Relaxed structures: P4/nmm InBi(001) on Fm-3m Co2MnSi(111)

3 cells of InBi(001) on 5 of Co2MnSi(111), with [110] along [1-21]; the film is strained by −0.8% and −4.6% in the plane and +5.9% along its normal. The learned potential PET-MAD placed the film on the substrate, for up to three pairs of terminations. DFT then relaxed up to 6 Å on each side of the interface, with the rest of the substrate held and the rest of the film rigid, and the same atoms of each slab alone.

The strained slab of P4/nmm InBi(001) alone (18 Bi and 18 In atoms), relaxed in r2SCAN+rVV10:
36
Lattice="0 6.8255 0 -9.8518 -3.4128 0 0 0 28" pbc="T T F"
Bi -8.663 -2.161 6.683
Bi -5.378 1.249 6.68
Bi -2.093 4.662 6.681
In -7.029 -0.439 8.569
In -3.731 -0.445 8.558
In -7.015 2.97 8.557
In -3.746 2.971 8.567
In -0.448 2.971 8.562
In -0.461 6.386 8.569
Bi -8.664 1.283 10.514
Bi -2.1 1.281 10.513
Bi -5.382 4.694 10.512
Bi -8.658 -2.156 12.051
Bi -5.374 1.256 12.051
Bi -2.09 4.669 12.051
In -7.021 -0.448 14.002
In -3.734 -0.449 14.006
In -7.018 2.964 14.006
In -3.737 2.965 14.002
In -0.45 2.964 14.006
In -0.453 6.378 14.002
Bi -8.661 1.262 15.955
Bi -2.093 1.262 15.955
Bi -5.377 4.674 15.955
Bi -8.658 -2.162 17.494
Bi -5.374 1.251 17.494
Bi -2.09 4.663 17.494
In -7.03 -0.445 19.426
In -3.731 -0.444 19.427
In -7.014 2.968 19.427
In -3.746 2.968 19.426
In -0.447 2.968 19.427
In -0.462 6.38 19.426
Bi -8.664 1.274 21.296
Bi -2.096 1.274 21.296
Bi -5.38 4.687 21.296
